Relaxed surfaces of HgCrO4 (Cmcm)

Miller indices refer to the conventional cell with roughly a = 5.7 Å, b = 9.0 Å, c = 7.0 Å. A slab's termination, or an adsorbate's site, needn't be the most stable one. Unless it was free, the lattice is the bulk crystal's, which may come from another functional.

A (001) slab (8 Cr, 8 Hg and 32 O atoms), relaxed in r2SCAN with the first 18 atoms held:
48
Lattice="5.2547 0 0 -0.9914 9.6058 0 0 0 28.5383" pbc="T T F"
O 4.651 1.38 12.487
Cr 4.706 3.06 12.487
O 3.149 3.692 12.487
O 1.528 6.183 12.487
Cr 1.583 7.863 12.487
O 0.026 8.494 12.487
O 0.22 3.56 13.816
O 2.351 8.362 13.816
Hg 0 0 14.269
Hg 2.132 4.803 14.269
O 1.912 1.243 14.722
O 4.044 6.046 14.722
O 4.238 1.111 16.051
Cr 2.68 1.743 16.051
O 2.735 3.423 16.051
O 1.115 5.914 16.051
Cr -0.443 6.546 16.051
O -0.388 8.225 16.051
O 3.861 4.931 7.292
O 2.367 0.913 7.473
Hg 0.092 8.999 7.53
O 3.998 7.57 7.571
Cr 4.317 6.021 8.319
O 0.635 5.863 8.652
Cr 3.05 1.429 8.957
O 3.109 3.014 8.994
O 4.614 0.782 9.081
O 3.476 5.906 9.767
O 2.162 0.94 10.198
Hg 1.886 4.728 10.431
Hg -0.876 9.462 10.801
O 0.256 3.564 11.138
O 2.347 8.314 11.153
O 1.876 1.238 17.4
O 4.048 6.095 17.386
Hg 2.016 4.947 17.737
Hg 0.246 0.075 18.107
O -0.031 3.863 18.341
O 2.919 8.503 18.771
O 4.278 1.789 19.544
O 2.773 4.021 19.458
Cr 4.336 3.373 19.581
O 0.505 8.545 19.887
Cr 2.078 8.388 20.219
Hg 1.048 5.409 21.008
O 2.397 6.838 20.967
O -0.236 3.89 21.065
O 2.534 9.477 21.247

A (112) slab (12 Cr, 12 Hg and 48 O atoms), relaxed in r2SCAN with the first 24 atoms held:
72
Lattice="5.2547 0 0 -0.9914 11.9623 0 0 0 32.1069" pbc="T T F"
O 1.912 0.728 13.517
O 3.149 4.027 13.853
O -0.388 9.792 14.014
Cr 4.706 3.519 14.23
O 4.044 7.25 14.245
Hg 0 0 14.622
Hg 2.132 5.981 14.622
O 0.22 4.713 14.999
Cr -0.443 8.443 15.015
O 4.651 2.171 15.231
O 1.115 7.936 15.391
O 2.351 11.234 15.727
O 4.044 8.834 16.38
O 1.017 0.17 16.716
O 2.735 5.935 16.876
O 1.912 3.393 17.108
Cr 1.583 11.625 17.092
Hg 0 2.124 17.485
Hg 2.132 8.106 17.485
O 3.343 0.856 17.862
Cr 2.68 4.586 17.877
O 1.528 10.276 18.093
O 4.238 4.079 18.254
O 0.22 7.377 18.59
O -0.478 10.794 6.793
O 2.684 11.64 8.07
Cr 4.214 11.158 8.209
O 4.687 5.785 8.315
O 3.845 3.164 8.371
Hg 2.415 1.708 8.719
O 0.803 0.458 8.917
Hg 4.421 7.73 8.855
Cr 4.657 4.356 9.22
O 4.271 9.735 9.24
O 0.924 3.854 9.539
O 2.184 7.138 9.893
O 3.934 4.642 10.616
O 2.741 1.768 11.192
O 0.005 7.867 11.216
O 0.901 11.185 11.339
Cr 1.6 7.424 11.367
Hg 2.039 3.854 11.731
Hg 4.287 9.889 11.705
Cr 2.679 0.386 12.143
O 2.414 8.632 12.081
O 1.69 6.025 12.314
O 3.244 11.808 12.49
O 0.201 3.123 12.849
O 1.931 4.982 19.258
O 3.151 8.26 19.616
O 0.442 2.081 19.793
Cr -0.548 7.72 19.964
O 3.981 11.435 20.026
Hg 0.093 4.252 20.376
Hg 2.108 10.179 20.402
Cr 0.531 0.682 20.739
O 0.239 8.883 20.767
O 2.127 0.239 20.891
O 4.645 6.337 20.915
O 3.452 3.464 21.491
O -0.053 0.967 22.213
O 1.208 4.251 22.568
Cr 2.729 3.75 22.887
O 2.124 10.333 22.867
O 1.329 7.648 23.19
Hg 2.965 0.375 23.252
Hg -0.284 6.397 23.388
O 3.542 4.942 23.736
O 2.699 2.32 23.792
Cr 2.181 8.91 23.898
O 3.711 8.428 24.037
O 1.618 9.273 25.314
